Relaxed structures from a DFT study of the aqueous cleavage of the Si-O bond of Si(OH)3-OSi(OH)3 (a cluster model of SiO2) by HF2⁻; 2 further explicit waters

They can include metastable forms and fragments. Learned potentials proposed many of the starting structures.

The reactants' complex (2 F, 11 H, 9 O and 2 Si atoms, charge -1, singlet), relaxed in B3LYP-D4 in a continuum of water:
24
pbc="F F F"
O -1.434 2.426 -1.827
Si -0.775 1.342 -0.796
O 0.843 1.538 -0.886
O -1.342 1.626 0.708
O -1.151 -0.167 -1.279
Si -1.25 -1.775 -1.013
O -2.309 -2.482 -2.038
O -1.763 -2.043 0.514
O 0.176 -2.475 -1.367
F 1.643 -0.432 2.205
F -0.652 -0.405 2.268
O 2.202 -0.942 -0.487
O 2.082 2.167 1.389
H -2.389 2.394 -1.988
H 1.317 1.874 -0.074
H -1.138 0.937 1.386
H -3.257 -2.344 -1.892
H -1.373 -1.485 1.232
H 0.985 -1.982 -1.059
H 0.561 -0.434 2.248
H 1.859 -0.077 -0.795
H 2.097 -0.885 0.485
H 3.027 2.357 1.285
H 2.041 1.268 1.78

The products' complex (2 F, 11 H, 9 O and 2 Si atoms, charge -1, singlet), relaxed in B3LYP-D4 in a continuum of water:
24
pbc="F F F"
O 1.354 0.456 3.424
Si 0.974 0.514 1.832
O 1.391 1.991 1.268
O 1.868 -0.686 1.172
O -0.624 0.229 1.61
Si -0.024 -1.213 -2.085
O -1.551 -0.694 -1.981
O 1.066 -0.063 -2.431
O 0.448 -2.044 -0.761
F 0.023 -2.235 -3.329
F -1.805 1.26 -0.389
O -1.308 -2.415 1.177
O 0.4 2.275 -1.248
H 1.009 1.152 4.003
H 1.122 2.211 0.341
H 1.459 -1.206 0.443
H -1.733 0.077 -1.353
H 0.909 0.845 -2.057
H -0.261 -2.318 -0.107
H -1.117 0.676 0.849
H -2.235 -2.483 0.904
H -1.183 -1.473 1.444
H 0.354 3.106 -1.745
H -0.535 2.039 -0.984

An intermediate (2 F, 11 H, 9 O and 2 Si atoms, charge -1, singlet), relaxed in B3LYP-D4 in a continuum of water:
24
pbc="F F F"
O 1.25 -1.619 1.099
Si -0.308 -1.687 0.617
O -1.272 -1.941 1.908
O -0.45 -2.999 -0.364
O -0.732 -0.344 -0.183
Si -0.46 1.257 -0.489
O -0.111 0.851 -2.218
O 1.106 1.862 -0.344
O -1.75 2.226 -0.916
F -0.762 1.699 1.172
F 1.261 -0.978 -2.843
O 2.845 -0.325 -0.671
O -1.876 0.347 3.216
H 1.899 -1.194 0.478
H -1.507 -1.15 2.459
H -1.321 -3.193 -0.741
H 0.196 1.602 -2.748
H 1.288 2.251 0.525
H -1.963 2.206 -1.86
H 0.627 -0.164 -2.557
H 2.386 0.539 -0.572
H 2.479 -0.674 -1.511
H -1.337 0.488 4.009
H -1.489 0.938 2.534
